Relaxed structures from a DFT study of these cases:
- an In vacancy with added H near the interface of amorphous Al2O3 on amorphous In3GaZn2O8
- an In vacancy near the interface of amorphous Al2O3 on amorphous In3GaZn2O8

They can include metastable forms and reference structures, such as a clean host or a free molecule. Learned potentials proposed many of the starting structures, and made any amorphous part.

A periodic cell (Al52Ga10In29O158Zn20, charge +2, net moment 1 μB), relaxed in r2SCAN:
269
Lattice="11 0 0 0 11 0 0 0 26.1985" pbc="T T T"
O 7.528 9.497 0.245
O 0.312 10.076 0.214
In 8.223 3.546 0.407
O 5.52 7.162 0.605
In 2.541 3.769 0.664
Zn 6.956 0.268 0.837
Zn 3.582 0.371 0.782
O 9.201 5.209 1.02
Ga 5.71 5.281 1.069
In 3.453 7.477 1.123
In 9.388 9.134 1.067
O 5.959 3.221 1.174
O 1.306 7.75 1.168
O 3.834 5.238 1.445
In 0.074 6.046 1.418
Zn 0.036 2.438 1.642
O 9.166 2.264 1.713
O 3.258 9.705 1.746
O 3.277 2.065 1.929
Zn 1.323 9.734 1.965
O 1.016 4 2.285
O 5.848 0.16 2.439
O 9.436 7.518 2.39
O 8.825 10.566 2.538
O 0.855 0.805 2.576
Zn 8.438 5.773 2.721
In 5.306 2.16 2.827
O 6.505 5.659 2.781
O 3.925 7.297 3.184
Zn 4.085 5.225 3.445
Ga 10.289 0.117 3.502
Ga 2.322 1.561 3.486
Zn 8.846 2.777 3.521
O 0.559 6.532 3.62
O 0.212 9.464 3.623
In 4.257 9.501 3.579
O 7.142 2.029 3.974
O 9.416 4.544 4.033
Ga 10.19 7.761 4.09
In 7.238 10.744 4.128
O 6.124 8.977 4.237
O 3.592 0.445 4.286
O 4.695 3.575 4.254
In 0.628 4.462 4.335
Zn 2.3 7.153 4.312
O 10.056 1.563 4.582
In 6.366 6.933 4.56
O 1.76 2.6 4.908
O 2.617 5.312 4.854
O 8.514 7.15 4.972
O 2.879 8.798 5.201
Zn 1.11 9.549 5.382
O 8.886 10.203 5.469
In 6.311 2.956 5.661
O 6.819 5.08 5.812
O 10.822 8.117 5.889
O 6.391 0.533 6.021
Zn 4.344 0.545 6.064
In 8.945 5.061 6.058
O 4.972 6.957 6.144
In 3.157 3.89 6.185
O 0.092 4.862 6.347
In 9.143 1.063 6.398
Zn 1.135 1.623 6.526
O 4.545 2.404 6.666
In 8.858 8.446 6.749
O 8.129 3 6.773
O 1.138 10.7 6.886
Zn 0.379 6.605 7.071
In 3.82 8.338 7.086
Zn 5.721 5.657 7.326
O 10.55 2.016 7.547
O 9.347 6.491 7.646
O 2.144 2.822 7.747
O 4.284 10.358 7.654
O 7.118 8.759 7.796
O 1.751 7.811 7.889
In 6.422 10.764 8.02
O 4.186 4.735 8.132
O 8.415 0.461 8.341
Ga 0.959 9.515 8.251
In 4.059 2.62 8.739
In 8.025 2.541 8.822
O 10.209 9.232 8.861
O 6.055 1.786 8.954
In 0.419 3.09 9.047
O 6.591 5.793 9.088
Zn 8.622 5.659 9.219
O 4.315 7.981 9.167
In 6.521 7.987 9.641
O 9.387 3.912 9.678
Zn 2.307 7.497 9.83
O 1.873 9.729 9.872
In 4.017 10.061 9.944
In 9.375 0.006 10.13
O 3.395 1.136 10.119
In 4.692 5.4 10.175
O 6.125 10.047 10.161
O 10.858 1.425 10.379
O 1.878 3.646 10.405
O 8.55 7.255 10.405
Ga 10.207 8.056 10.351
Zn 1.529 0.541 10.587
O 0.533 6.872 10.592
O 4.713 3.374 10.741
O 8.044 1.612 10.877
Zn 6.048 1.811 10.948
O 3.126 6.336 11.111
O 6.064 6.684 11.35
O 9.998 9.55 11.541
Ga 3.102 2.655 11.558
In 9.318 2.932 11.822
In 1.486 5.254 11.797
Zn 7.935 6.346 12.04
O 3.836 9.624 12.12
O 2.118 1.176 12.366
O 10.873 4.053 12.446
O 7.998 4.522 12.543
O 5.353 1.398 12.709
O 2.876 3.935 12.875
Zn 5.23 10.529 12.976
O 5.263 7.437 13.118
O 10.017 1.405 13.299
O 8.472 7.797 13.303
Ga 9.894 9.043 13.296
O 4.128 7.096 13.355
In 2.291 9.673 13.402
Ga 0.834 1.478 13.609
O 0.621 8.378 13.686
O 1.03 5.678 14.085
Ga 5.913 2.236 14.213
Al 0.02 4.262 14.171
Al 7.613 4.301 14.247
O 5.727 4.065 14.288
Zn 3.823 4.471 14.34
O 7.723 2.496 14.492
O 6.238 10.257 14.59
O 1.227 10.953 14.597
In 7.169 8.403 14.731
O 0.914 2.879 14.772
O 9.374 9.925 14.848
O 9.456 4.566 14.958
Al 0.732 7.131 14.952
In 9.153 1.117 15.208
O 7.328 5.837 15.313
O 3.026 9.232 15.431
O 5.224 1.559 15.845
O 4.011 5.853 15.829
O 10.155 7.288 15.79
Al 9.003 5.949 15.987
O 5.58 7.691 15.981
Al 3.625 7.665 16.124
Al 6.091 0.027 16.21
O 1.909 6.947 16.228
Al 1.861 10.467 16.225
O 3.016 3.56 16.268
Al 5.767 5.831 16.336
Al 9.757 8.987 16.345
Al 1.226 2.63 16.541
O 7.759 0.401 16.711
O 10.376 2.048 16.716
Al 2.305 5.199 16.67
O 8.069 8.496 16.694
O 2.094 1.115 16.818
Al 4.525 2.855 16.929
O 0.314 9.68 16.907
O 0.616 4.34 16.992
O 5.732 4.177 17.157
Al 9.751 3.547 17.438
O 5.451 9.84 17.36
O 8.863 5.125 17.52
Al 6.516 8.266 17.546
O 8.011 2.858 17.845
O 3.841 7.78 17.938
O 6.591 6.401 17.951
Al 7.231 4.437 18.124
O 2.606 10.204 18.091
Al 7.878 1.184 18.317
O 4.218 2.019 18.421
O 2.52 5.329 18.423
Al 4.113 9.441 18.442
Al 2.537 1.12 18.674
O 1.419 2.587 18.702
Al 0.828 9.616 18.654
Al 2.682 6.957 19.017
Al 1.094 4.384 19.1
O 6.45 0.57 19.163
O 10.197 3.491 19.197
O 1.315 8.012 19.175
O 10.133 9.105 19.238
O 9.323 0.849 19.308
O 6.775 8.546 19.276
O 0.011 5.768 19.428
O 0.835 0.222 19.491
Al 10.879 1.833 19.493
Al 7.178 6.798 19.712
O 7.477 4.764 19.863
Al 10.636 7.453 19.916
Al 5.07 1.551 19.963
Al 9.41 5.053 19.974
O 8.896 6.828 20.023
O 4.507 9.372 20.185
O 3.35 0.864 20.345
Al 9.437 10.343 20.259
Al 6.353 9.998 20.351
O 3.408 6.784 20.592
O 1.813 4.315 20.887
O 5.897 6.399 20.885
O 5.892 2.851 20.957
O 7.949 10.23 21.096
O 0.441 1.91 21.218
O 5.54 0.391 21.396
Al 6.086 4.645 21.351
Al 4.806 7.761 21.375
Al 0.939 0.202 21.454
O 2.054 9.839 21.526
Al 3.768 10.504 21.51
O 9.812 4.653 21.64
O 0.121 7.446 21.624
Al 2.904 5.496 21.678
O 10.401 10.409 21.707
O 6.149 8.809 21.986
Al 1.327 3.103 22.089
O 4.324 4.572 22.217
Al 6.478 1.701 22.323
Al 1.667 8.176 22.407
Al 0.07 5.778 22.549
O 3.58 8.311 22.606
O 8.139 2.309 22.698
Al 7.527 9.598 22.699
O 7.146 4.869 22.836
O 1.845 6.315 22.82
O 2.723 2.417 22.994
Al 8.783 4.113 22.99
O 0.601 4.054 23.336
O 3.946 10.937 23.307
O 0.977 0.436 23.403
Al 10.428 10.029 23.425
Al 4.097 3.401 23.531
O 8.958 8.922 23.484
O 6.987 0.106 23.582
O 5.548 2.402 23.695
O 9.765 5.899 23.774
Al 2.603 0.869 23.886
O 0.716 8.83 23.863
O 4.969 6.471 24.009
Al 6.503 5.779 24.241
Al 4.096 7.925 24.235
Al 8.512 1.531 24.279
Al 9.199 7.394 24.434
Al 5.372 10.824 24.379
O 9.803 0.343 24.566
O 9.308 3.371 24.611
O 7.501 7.134 24.85
O 5.335 9.116 24.834
Al 0.039 3.853 24.978
O 3.958 3.4 25.309
Al 0.485 0.616 25.389
O 2.768 8.044 25.361
O 2.301 0.613 25.558
Al 5.646 2.607 25.611
O 6.53 4.616 25.576
Al 0.977 8.416 25.633
O 7.423 1.806 25.668
O 5.146 0.79 25.849
O 10.229 7.772 25.804
Al 6.501 8.23 25.844
O 0.424 2.34 25.876
O 0.981 4.966 25.972

A periodic cell (Al52Ga10In29O158Zn20, charge +2, net moment 1 μB), relaxed in r2SCAN:
269
Lattice="11 0 0 0 11 0 0 0 26.1985" pbc="T T T"
O 0.339 10.086 0.21
In 8.286 3.517 0.326
O 7.518 9.474 0.257
O 5.54 7.123 0.642
In 2.544 3.758 0.669
Zn 3.57 0.372 0.793
Zn 6.927 0.24 0.865
O 9.222 5.194 1.01
Ga 5.72 5.231 1.087
In 3.462 7.454 1.13
In 9.384 9.142 1.103
O 5.925 3.187 1.175
O 1.315 7.745 1.181
In 0.087 6.033 1.426
O 3.837 5.222 1.458
Zn 0.033 2.431 1.63
O 9.159 2.266 1.703
O 3.263 9.693 1.741
O 3.267 2.057 1.945
Zn 1.328 9.743 1.969
O 1.012 3.994 2.285
O 9.428 7.509 2.405
O 5.827 0.152 2.46
O 8.819 10.579 2.549
O 0.848 0.804 2.583
Zn 8.442 5.748 2.701
In 5.295 2.157 2.846
O 6.513 5.627 2.8
O 3.931 7.297 3.192
Ga 10.286 0.118 3.523
Ga 2.31 1.558 3.503
Zn 8.834 2.787 3.507
Zn 4.095 5.231 3.454
O 0.567 6.53 3.621
O 0.21 9.463 3.625
In 4.267 9.498 3.578
O 7.139 2.026 3.98
O 9.423 4.545 4.034
Ga 10.197 7.752 4.096
In 7.24 10.748 4.147
O 6.143 8.97 4.215
O 3.572 0.43 4.299
O 4.699 3.582 4.271
In 0.635 4.46 4.34
Zn 2.301 7.159 4.315
O 10.061 1.587 4.574
In 6.389 6.933 4.563
O 1.766 2.609 4.924
O 2.624 5.32 4.854
O 8.53 7.16 4.993
O 2.885 8.795 5.215
Zn 1.123 9.56 5.384
O 8.91 10.23 5.469
In 6.318 2.959 5.669
O 6.838 5.084 5.815
O 10.842 8.124 5.895
O 6.371 0.518 6.019
Zn 4.334 0.52 6.076
In 8.963 5.073 6.062
In 3.18 3.906 6.186
O 5.012 6.989 6.167
O 0.101 4.895 6.345
In 9.197 1.086 6.408
Zn 1.158 1.663 6.572
O 4.544 2.384 6.655
O 8.138 3.001 6.768
In 8.885 8.464 6.751
O 1.125 10.731 6.878
Zn 0.392 6.627 7.092
In 3.82 8.324 7.106
Zn 5.793 5.697 7.343
O 10.561 2.081 7.576
O 9.347 6.503 7.669
O 4.3 10.323 7.677
O 2.16 2.87 7.773
O 7.144 8.774 7.785
O 1.766 7.842 7.922
In 6.453 10.78 8.011
O 4.231 4.746 8.078
O 8.448 0.475 8.338
Ga 0.984 9.567 8.266
In 4.098 2.639 8.718
In 8.07 2.553 8.821
O 10.229 9.267 8.857
O 6.089 1.818 8.963
In 0.449 3.133 9.096
Zn 8.611 5.681 9.241
O 6.557 5.939 9.17
O 4.302 7.929 9.252
O 9.386 3.951 9.692
In 6.594 8.039 9.658
Zn 2.341 7.593 9.89
O 1.898 9.769 9.88
In 4.048 10.123 9.969
In 9.428 0.062 10.139
O 3.438 1.182 10.076
In 4.645 5.499 10.087
O 6.163 10.048 10.114
O 10.937 1.441 10.377
O 1.867 3.875 10.406
O 8.576 7.286 10.437
Ga 10.218 8.147 10.371
O 0.577 6.99 10.619
Zn 1.632 0.584 10.696
O 4.713 3.484 10.7
O 8.063 1.635 10.868
Zn 6.045 1.861 10.948
O 3.148 6.374 11.181
Ga 3.098 2.902 11.526
O 10.007 9.607 11.556
O 6.051 6.798 11.727
In 9.306 2.933 11.865
In 1.371 5.419 11.871
Zn 8.231 6.39 12.133
O 3.825 9.782 12.077
O 2.149 1.544 12.322
O 10.864 4.064 12.438
O 8.037 4.587 12.54
O 5.328 1.514 12.681
O 3.058 4.329 12.809
O 5.718 6.98 13.016
Zn 5.163 10.653 13.022
O 10.047 1.442 13.304
O 8.578 7.849 13.341
Ga 9.971 9.124 13.34
In 2.543 9.168 13.549
Ga 0.889 1.423 13.611
O 0.595 8.308 13.729
Zn 4.162 5.525 13.857
O 0.937 5.648 14.071
O 3.412 7.343 14.09
Ga 5.807 2.408 14.184
O 5.721 4.24 14.205
Al 10.987 4.208 14.183
Al 7.603 4.355 14.246
O 7.659 2.547 14.43
O 1.377 10.84 14.383
O 6.22 10.232 14.544
In 7.018 8.286 14.59
O 0.943 2.86 14.762
O 9.448 10.025 14.854
O 9.445 4.542 14.995
Al 0.747 7.075 15.003
In 9.097 1.165 15.183
O 7.353 5.837 15.36
O 3.043 9.331 15.679
O 5.199 1.588 15.777
O 10.165 7.279 15.846
Al 3.604 7.6 15.921
O 4.038 5.743 15.991
Al 9.015 5.949 16.031
O 5.582 7.643 15.975
Al 6.065 0.032 16.137
Al 1.772 10.481 16.101
O 1.88 6.853 16.308
Al 9.724 8.997 16.299
O 2.928 3.458 16.42
Al 5.766 5.798 16.388
Al 1.233 2.613 16.544
O 8.033 8.514 16.596
O 7.713 0.437 16.677
O 10.352 2.035 16.686
Al 2.416 5.143 16.678
O 2.014 1.05 16.812
Al 4.503 2.848 16.901
O 0.292 9.695 16.891
O 0.568 4.288 17.084
O 5.763 4.12 17.177
O 5.472 9.865 17.341
Al 9.774 3.534 17.447
Al 6.511 8.28 17.485
O 8.888 5.122 17.575
O 8.034 2.852 17.86
O 3.85 7.774 17.872
O 6.613 6.378 17.968
Al 7.248 4.417 18.132
Al 7.87 1.174 18.29
O 2.587 10.242 18.269
O 4.227 1.947 18.375
Al 4.093 9.426 18.352
O 2.512 5.284 18.454
Al 2.551 1.091 18.645
Al 0.835 9.614 18.625
O 1.392 2.503 18.743
Al 2.677 6.959 18.893
Al 1.077 4.327 19.046
O 1.278 7.976 19.134
O 6.463 0.572 19.183
O 10.183 3.459 19.237
O 6.795 8.546 19.239
O 10.109 9.066 19.212
O 9.291 0.833 19.314
Al 10.858 1.798 19.526
O 0.021 5.713 19.539
O 0.727 0.152 19.579
Al 7.182 6.811 19.685
Al 10.626 7.422 19.807
Al 5.061 1.551 19.919
O 7.474 4.741 19.887
Al 9.39 5.002 20.001
O 8.906 6.802 20.054
O 4.522 9.392 20.155
Al 9.461 10.322 20.244
Al 6.368 10.001 20.301
O 3.337 0.924 20.374
O 3.411 6.802 20.494
O 1.82 4.231 20.844
O 5.853 2.871 20.927
O 5.901 6.411 20.873
O 7.961 10.185 21.089
O 0.396 1.875 21.275
Al 6.077 4.666 21.318
Al 4.781 7.782 21.293
O 5.546 0.399 21.401
Al 0.919 0.166 21.457
Al 2.904 5.462 21.494
Al 3.797 10.56 21.465
O 0.129 7.455 21.605
O 2.101 9.846 21.564
O 9.733 4.597 21.702
O 10.41 10.312 21.725
O 6.117 8.794 21.982
Al 1.361 3.055 22.075
O 4.283 4.588 22.188
Al 6.395 1.746 22.269
Al 1.736 8.251 22.434
Al 0.005 5.653 22.564
O 1.73 6.341 22.563
O 3.582 8.177 22.625
O 8.085 2.174 22.715
Al 7.527 9.522 22.667
O 7.119 4.799 22.832
O 2.741 2.381 22.998
Al 8.681 3.906 22.958
O 0.675 4.062 23.32
O 3.95 10.884 23.303
O 0.968 0.397 23.438
Al 10.429 9.986 23.447
Al 4.081 3.422 23.53
O 8.962 8.873 23.471
O 7 10.987 23.649
O 5.533 2.405 23.684
Al 2.613 0.836 23.888
O 9.912 5.984 23.852
O 0.728 8.791 23.866
O 4.955 6.349 24.114
Al 8.325 1.227 24.25
Al 6.523 5.72 24.262
Al 4.116 7.828 24.255
Al 5.35 10.738 24.396
Al 9.21 7.397 24.481
O 9.774 0.275 24.573
O 9.31 3.459 24.576
O 7.507 7.095 24.855
O 5.323 9.037 24.853
Al 0.03 3.889 24.954
O 3.958 3.396 25.308
O 2.759 7.976 25.348
Al 0.478 0.626 25.374
O 2.303 0.646 25.566
Al 5.634 2.585 25.618
O 6.566 4.56 25.593
O 7.409 1.762 25.667
Al 0.98 8.409 25.656
O 5.135 0.753 25.835
O 10.219 7.818 25.847
O 0.381 2.35 25.851
Al 6.511 8.184 25.869
O 1.006 4.966 25.965

A periodic cell (Al52Ga10In29O158Zn20, charge +2, net moment 1 μB), relaxed in r2SCAN:
269
Lattice="11 0 0 0 11 0 0 0 26.1985" pbc="T T T"
O 7.521 9.476 0.248
O 0.337 10.078 0.211
In 8.288 3.521 0.327
O 5.547 7.123 0.648
In 2.542 3.765 0.66
Zn 3.575 0.374 0.796
Zn 6.947 0.24 0.885
O 9.212 5.201 1.024
Ga 5.718 5.228 1.088
In 3.469 7.458 1.132
In 9.383 9.141 1.096
O 5.916 3.189 1.175
O 1.318 7.742 1.187
O 3.833 5.23 1.45
In 0.077 6.04 1.427
Zn 0.028 2.461 1.624
O 9.158 2.276 1.713
O 3.253 9.695 1.74
O 3.251 2.069 1.937
Zn 1.319 9.735 1.975
O 1.005 4.017 2.29
O 9.395 7.522 2.411
O 5.81 0.161 2.458
O 8.791 10.593 2.526
O 0.832 0.818 2.561
Zn 8.424 5.758 2.709
In 5.277 2.164 2.845
O 6.495 5.623 2.81
O 3.914 7.303 3.201
Zn 4.067 5.238 3.445
Ga 10.267 0.142 3.478
Ga 2.282 1.577 3.491
Zn 8.814 2.796 3.515
O 0.529 6.551 3.629
O 0.173 9.479 3.618
In 4.243 9.507 3.582
O 7.116 2.039 3.976
O 9.397 4.552 4.048
Ga 10.152 7.767 4.107
In 7.217 10.756 4.146
O 6.119 8.976 4.206
O 3.541 0.443 4.277
O 4.673 3.594 4.265
In 0.601 4.483 4.345
Zn 2.269 7.175 4.309
O 10.037 1.577 4.569
In 6.348 6.938 4.563
O 2.593 5.335 4.838
O 1.73 2.619 4.915
O 8.488 7.16 4.999
O 2.836 8.817 5.21
Zn 1.068 9.571 5.385
O 8.851 10.219 5.486
In 6.296 2.972 5.67
O 6.797 5.099 5.848
O 10.785 8.138 5.908
Zn 4.295 0.534 6.049
O 6.326 0.529 5.999
In 8.928 5.074 6.079
In 3.155 3.912 6.154
O 4.991 7.035 6.183
In 9.199 1.07 6.409
O 0.068 4.92 6.357
Zn 1.124 1.682 6.576
O 4.513 2.391 6.63
O 8.126 2.998 6.742
In 8.816 8.459 6.765
O 0.998 10.749 6.875
Zn 0.341 6.647 7.109
In 3.767 8.357 7.108
Zn 5.784 5.763 7.372
O 10.524 2.129 7.577
O 9.271 6.504 7.696
O 4.237 10.37 7.651
O 2.135 2.891 7.757
O 7.096 8.793 7.83
O 1.707 7.865 7.93
O 4.196 4.758 8.009
In 6.421 10.818 7.987
O 8.431 0.486 8.331
Ga 0.9 9.572 8.261
In 4.086 2.644 8.683
In 8.089 2.572 8.804
O 6.088 1.886 8.927
O 10.159 9.265 8.894
In 0.429 3.183 9.085
O 4.244 8.001 9.233
Zn 8.52 5.72 9.294
O 6.436 5.995 9.27
O 9.359 3.996 9.69
In 6.49 8.114 9.707
Zn 2.284 7.675 9.934
O 1.829 9.811 9.86
In 3.976 10.189 9.927
In 4.465 5.489 9.987
In 9.401 0.069 10.147
O 3.355 1.244 10.053
O 6.082 10.203 10.061
O 10.889 1.489 10.371
O 1.862 3.943 10.376
Ga 10.145 8.148 10.416
O 8.494 7.298 10.514
Zn 1.562 0.591 10.71
O 4.67 3.505 10.675
O 0.529 7.018 10.658
O 8.065 1.645 10.853
Zn 6.041 1.807 10.9
O 3.138 6.437 11.199
Ga 3.062 2.889 11.469
O 9.988 9.622 11.594
In 9.327 2.93 11.853
In 1.368 5.45 11.879
O 6.064 8.296 11.956
O 3.748 9.861 12.033
Zn 8.284 6.397 12.238
O 2.104 1.568 12.301
O 10.877 4.072 12.437
O 8.052 4.578 12.546
O 5.39 1.418 12.639
O 3.038 4.279 12.825
O 6.268 7.253 12.76
Zn 5.288 10.508 12.905
O 10.061 1.444 13.318
Ga 10.064 9.13 13.379
O 8.77 7.773 13.485
In 2.623 9.114 13.55
Ga 0.902 1.4 13.634
O 0.676 8.287 13.762
Zn 4.138 5.447 13.92
Ga 5.815 2.358 14.128
O 5.718 4.207 14.15
O 0.969 5.634 14.086
O 3.598 7.312 14.076
Al 0.012 4.192 14.183
Al 7.605 4.326 14.243
O 7.66 2.528 14.433
O 1.407 10.814 14.374
O 6.259 10.194 14.531
In 7.116 8.283 14.632
O 0.976 2.851 14.766
O 9.499 10.017 14.891
O 9.473 4.516 15.001
Al 0.768 7.051 15.036
In 9.109 1.157 15.19
O 7.372 5.8 15.363
O 5.216 1.57 15.747
O 3.083 9.298 15.665
O 10.213 7.249 15.91
Al 3.674 7.577 15.913
O 4.087 5.715 16.009
Al 9.045 5.923 16.031
O 5.642 7.63 16.003
Al 6.08 0.012 16.111
Al 1.812 10.459 16.086
O 1.944 6.834 16.298
Al 9.773 8.977 16.335
O 2.962 3.444 16.417
Al 5.811 5.795 16.418
Al 1.266 2.597 16.548
O 8.082 8.504 16.635
O 7.722 0.425 16.671
O 10.384 2.02 16.687
Al 2.45 5.125 16.692
O 2.051 1.031 16.801
Al 4.543 2.828 16.884
O 0.346 9.673 16.896
O 0.604 4.275 17.088
O 5.803 4.101 17.174
O 5.503 9.858 17.341
Al 9.804 3.517 17.447
Al 6.548 8.276 17.503
O 8.915 5.101 17.579
O 8.067 2.83 17.867
O 3.89 7.758 17.878
O 6.65 6.358 17.988
Al 7.28 4.393 18.142
Al 7.891 1.152 18.287
O 2.626 10.228 18.268
O 4.266 1.931 18.363
Al 4.13 9.411 18.358
O 2.543 5.27 18.465
Al 2.591 1.078 18.634
Al 0.876 9.6 18.627
O 1.423 2.484 18.734
Al 2.712 6.947 18.896
Al 1.102 4.31 19.047
O 1.311 7.96 19.138
O 6.49 0.556 19.193
O 10.216 3.442 19.237
O 10.137 9.049 19.201
O 9.318 0.808 19.305
O 6.819 8.534 19.255
Al 10.886 1.776 19.516
O 0.047 5.698 19.539
O 0.755 0.134 19.578
Al 7.21 6.796 19.698
Al 10.655 7.406 19.804
Al 5.089 1.538 19.916
O 7.502 4.722 19.897
Al 9.417 4.987 20.001
O 8.934 6.788 20.059
O 4.547 9.38 20.163
Al 9.482 10.3 20.239
Al 6.391 9.99 20.313
O 3.368 0.913 20.365
O 3.438 6.788 20.499
O 1.84 4.216 20.845
O 5.871 2.86 20.93
O 5.926 6.399 20.883
O 7.986 10.173 21.096
O 0.416 1.86 21.268
Al 6.097 4.653 21.322
Al 4.804 7.77 21.302
O 5.567 0.388 21.407
Al 0.937 0.152 21.453
Al 2.921 5.45 21.495
Al 3.819 10.553 21.466
O 0.151 7.445 21.603
O 2.123 9.838 21.566
O 9.753 4.583 21.703
O 10.433 10.291 21.721
O 6.138 8.783 21.993
Al 1.373 3.043 22.075
O 4.3 4.577 22.191
Al 6.41 1.737 22.275
Al 1.752 8.242 22.436
Al 0.021 5.646 22.563
O 1.746 6.33 22.564
O 3.597 8.167 22.628
O 8.099 2.167 22.723
Al 7.547 9.517 22.676
O 7.134 4.791 22.838
O 2.752 2.366 22.997
Al 8.696 3.9 22.96
O 0.69 4.051 23.321
O 3.964 10.877 23.305
O 0.975 0.385 23.437
Al 10.449 9.985 23.447
Al 4.091 3.409 23.529
O 8.981 8.871 23.48
O 5.545 2.397 23.688
O 7.012 10.98 23.657
O 9.923 5.977 23.848
Al 2.621 0.822 23.888
O 0.742 8.782 23.868
O 4.967 6.344 24.118
Al 8.332 1.221 24.258
Al 6.535 5.715 24.263
Al 4.125 7.821 24.259
Al 5.361 10.732 24.402
Al 9.223 7.39 24.482
O 9.785 0.274 24.575
O 9.319 3.459 24.582
O 7.518 7.092 24.855
O 5.327 9.032 24.858
Al 0.039 3.886 24.951
O 3.962 3.392 25.306
Al 0.485 0.623 25.381
O 2.766 7.967 25.352
O 2.307 0.634 25.566
Al 5.637 2.577 25.621
O 6.573 4.561 25.598
O 7.416 1.759 25.676
Al 0.988 8.401 25.659
O 5.138 0.75 25.837
O 0.393 2.35 25.852
O 10.228 7.803 25.854
Al 6.518 8.179 25.869
O 1.002 4.969 25.965
